Relaxed surfaces of NaBi3O8 (Cmmm)

Miller indices refer to the conventional cell with roughly a = 6.8 Å, b = 7.1 Å, c = 6.7 Å. A slab's termination, or an adsorbate's site, needn't be the most stable one. Unless it was free, the lattice is the bulk crystal's, which may come from another functional.

A (110) slab (18 Bi, 6 Na and 48 O atoms), relaxed in r2SCAN+rVV10:
72
Lattice="8.3042 0 0 2.4438 7.9364 0 0 0 29.6053" pbc="T T F"
Bi 2.713 2.035 7.492
O 8.568 4.547 7.993
O 2.015 0.206 8.114
Na 2.325 7.496 8.093
O 4.588 2.186 8.229
O 9.306 5.56 8.347
O 4.414 5.229 8.831
O 7.318 1.383 8.863
O 7.103 7.321 8.896
O 1.931 2.992 9.193
Bi 5.222 6.985 9.737
Bi 5.404 1.125 9.822
Bi 8.061 3.088 9.912
Bi 2.637 4.946 9.954
O 3.195 6.929 10.472
O 3.39 0.944 10.745
O 6.128 2.879 10.73
O 8.92 4.863 10.898
O 6.08 5.93 11.324
O 8.591 7.861 11.362
O 0.64 2.037 11.453
O 3.279 3.881 11.54
Na 8.168 0.126 12.288
Bi 2.519 2.106 12.346
Bi 7.906 6.147 12.328
Na 5.283 4.095 12.41
O 1.841 0.389 13.269
O 4.377 2.242 13.267
O 7.265 4.409 13.273
O 9.758 6.265 13.276
O 7.228 1.419 13.917
O 1.638 3.359 13.9
O 4.275 5.406 13.891
O 6.988 7.339 13.888
Bi 5.328 1.255 14.803
Bi 7.948 3.189 14.803
Bi 2.389 5.216 14.803
Bi 5 7.144 14.803
O 3.327 1.051 15.717
O 6.044 3.022 15.689
O 8.696 5.045 15.705
O 3.125 6.963 15.714
O 5.992 0.056 16.338
O 8.912 2.178 16.332
O 3.116 4.015 16.329
O 5.918 6.114 16.336
Na 8.029 0.376 17.196
Bi 2.458 2.28 17.277
Na 5.084 4.302 17.318
Bi 7.758 6.256 17.259
O 9.678 6.46 18.066
O 4.298 2.43 18.243
O 7.14 4.481 18.152
O 1.713 0.598 18.281
O 1.529 3.626 18.707
O 7.115 1.542 18.876
O 6.905 7.431 18.86
O 4.262 5.484 19.133
Bi 7.884 3.328 19.693
Bi 2.203 5.533 19.651
Bi 5.226 1.366 19.783
Bi 4.912 7.404 19.869
O 8.432 5.433 20.412
O 3.343 1.166 20.709
O 6.036 3.119 20.742
O 2.997 7.149 20.774
O 2.309 3.79 21.258
O 6 0.274 21.376
Na 4.548 4.485 21.512
O 5.795 6.334 21.491
O 1.123 3.383 21.612
Bi 7.748 6.463 22.114

A (110) slab (9 Bi, 3 Na and 24 O atoms), relaxed in r2SCAN+rVV10 with the first 16 atoms held:
36
Lattice="4.9328 0 0 0 6.6803 0 0 0 29.0699" pbc="T T F"
O 0.936 1.77 11.803
O 0.936 4.91 11.803
O 3.356 3.34 12.338
O 3.322 0 12.371
Bi 2.363 1.626 13.291
Bi 2.363 5.054 13.291
O 1.403 0 14.211
O 1.369 3.34 14.244
O 3.789 1.77 14.779
O 3.789 4.91 14.779
Na 4.725 0 15.755
Bi 4.725 3.34 15.755
O 0.728 1.77 16.731
O 0.728 4.91 16.731
O 3.115 0 17.299
O 3.149 3.34 17.267
O 3.09 3.34 7.196
O 3.442 0 7.324
Bi 2.581 1.644 8.36
Bi 2.581 5.036 8.36
O 1.408 0 9.033
O 1.365 3.34 9.192
O 3.927 1.79 9.87
O 3.927 4.89 9.87
Na 4.928 0 10.824
Bi 4.918 3.34 10.866
Bi 2.152 1.613 18.227
Bi 2.152 5.067 18.227
O 1.141 0 19.144
O 1.126 3.34 19.091
O 3.494 1.761 19.784
O 3.494 4.919 19.784
Bi 4.594 3.34 20.616
Na 4.512 0 20.979
O 0.434 1.929 21.795
O 0.434 4.752 21.795

A (011) slab (15 Bi, 5 Na and 40 O atoms), relaxed in r2SCAN+rVV10:
60
Lattice="6.8278 0 0 0 9.7641 0 0 0 27.1466" pbc="T T F"
O 0 9.441 6.245
O 1.114 0.322 6.78
O 5.714 0.322 6.78
Bi 3.414 9.541 7.058
O 3.414 1.66 7.881
Bi 3.414 4.608 8.628
Na 0 9.66 8.759
O 3.414 8.995 9.082
O 1.964 5.929 9.367
O 4.864 5.929 9.367
O 0 3.797 9.685
Bi 3.414 1.15 9.952
O 1.358 1.101 10.083
O 5.47 1.101 10.083
Bi 0 5.812 10.12
O 0 7.92 10.134
O 3.414 3.3 10.26
Na 3.414 7.254 10.777
Bi 0 2.276 11.168
O 3.414 1.301 12.123
O 0 6.184 12.125
O 1.372 3.377 12.286
O 5.456 3.377 12.286
Bi 0 8.309 12.254
O 2.076 8.425 12.316
O 4.751 8.425 12.316
Bi 3.414 3.429 12.486
O 3.414 5.526 12.568
O 0 0.723 12.683
Na 0 4.57 13.573
Bi 3.414 9.453 13.573
O 0 8.418 14.463
O 3.414 3.615 14.578
Bi 3.414 5.712 14.661
O 2.076 0.716 14.831
O 4.751 0.716 14.831
Bi 0 0.832 14.893
O 1.372 5.764 14.861
O 5.456 5.764 14.861
O 0 2.957 15.022
O 3.414 7.84 15.024
Bi 0 6.865 15.979
Na 3.414 1.887 16.37
O 3.414 5.841 16.887
O 0 1.221 17.012
Bi 0 3.329 17.027
O 1.358 8.04 17.063
O 5.47 8.04 17.063
Bi 3.414 7.991 17.195
O 0 5.344 17.461
O 1.964 3.212 17.779
O 4.864 3.212 17.779
O 3.414 0.146 18.065
Na 0 9.245 18.388
Bi 3.414 4.533 18.518
O 3.414 7.481 19.266
Bi 3.414 9.364 20.089
O 1.114 8.819 20.367
O 5.714 8.819 20.367
O 0 9.464 20.902

A (010) slab (9 Bi, 3 Na and 24 O atoms), relaxed in r2SCAN+rVV10:
36
Lattice="6.6803 0 0 0 6.8278 0 0 0 24.6943" pbc="T T F"
O 0 0 7.365
O 3.34 0 7.453
Na 0 3.414 8.644
Bi 1.65 0 8.686
Bi 5.03 0 8.686
O 1.78 2.098 8.697
O 4.9 2.098 8.697
O 1.78 4.73 8.697
O 4.9 4.73 8.697
Bi 3.34 3.414 8.938
O 0 0 10.033
O 3.34 0 10.193
O 0 3.414 10.985
O 3.34 3.414 11.01
Na 0 0 12.347
Bi 3.34 0 12.347
O 1.76 1.371 12.347
O 4.92 1.371 12.347
Bi 1.593 3.414 12.347
Bi 5.087 3.414 12.347
O 1.76 5.457 12.347
O 4.92 5.457 12.347
O 0 3.414 13.71
O 3.34 3.414 13.684
O 3.34 0 14.502
O 0 0 14.661
Bi 3.34 3.414 15.757
Bi 1.65 0 16.008
Bi 5.03 0 16.008
O 1.78 2.098 15.997
O 4.9 2.098 15.997
O 1.78 4.73 15.997
O 4.9 4.73 15.997
Na 0 3.414 16.051
O 3.34 0 17.242
O 0 0 17.329

A (130) slab (15 Bi, 5 Na and 40 O atoms), relaxed in r2SCAN+rVV10 with the first 24 atoms held:
60
Lattice="6.6803 0 0 0 10.843 0 0 0 26.0305" pbc="T T F"
Bi 1.626 1.169 11.217
Bi 5.054 1.169 11.217
O 1.77 10.065 11.894
O 4.91 10.065 11.894
O 0 5.126 12.204
O 3.34 5.111 12.159
Na 0 8.788 12.338
Bi 3.34 8.788 12.338
O 0 1.606 12.473
O 3.34 1.621 12.517
O 1.77 7.51 12.782
O 4.91 7.51 12.782
Bi 1.626 5.563 13.459
Bi 5.054 5.563 13.459
O 1.77 3.616 14.136
O 4.91 3.616 14.136
O 0 9.52 14.446
O 3.34 9.505 14.401
Na 0 2.338 14.58
Bi 3.34 2.338 14.58
O 0 6 14.715
O 3.34 6.015 14.76
O 1.77 1.061 15.024
O 4.91 1.061 15.024
O 2.508 0.742 6.84
O 4.005 2.582 7.522
O 6.67 7.32 7.626
Na 0.187 0.374 7.685
O 3.276 7.979 7.696
O 3.403 3.62 7.824
Bi 3.245 10.34 8.15
O 5.165 9.792 8.416
O 1.444 9.683 8.807
Bi 5.052 7.643 8.914
Bi 1.553 7.608 9.007
O 4.813 5.624 9.292
O 1.812 5.614 9.38
O 3.346 0.73 9.896
O 6.674 0.881 9.895
Na 6.661 4.463 10.032
Bi 3.342 4.376 10.117
O 6.596 7.792 10.309
O 3.355 8.075 10.296
O 1.742 3.104 10.483
O 4.934 3.118 10.526
Bi 1.659 9.974 15.753
Bi 5.051 9.956 15.758
O 1.813 7.958 16.455
O 3.24 3.077 16.636
O 5.01 7.994 16.573
Bi 3.425 6.726 16.723
O 0.477 3.14 16.947
Na 0.129 6.64 16.913
O 3.361 10.365 16.948
O 0.014 10.415 17.01
O 4.988 5.431 17.3
Bi 5.181 3.396 17.427
O 2.103 5.578 17.869
Bi 2.092 3.563 18.443
O 4.193 3.242 19.18
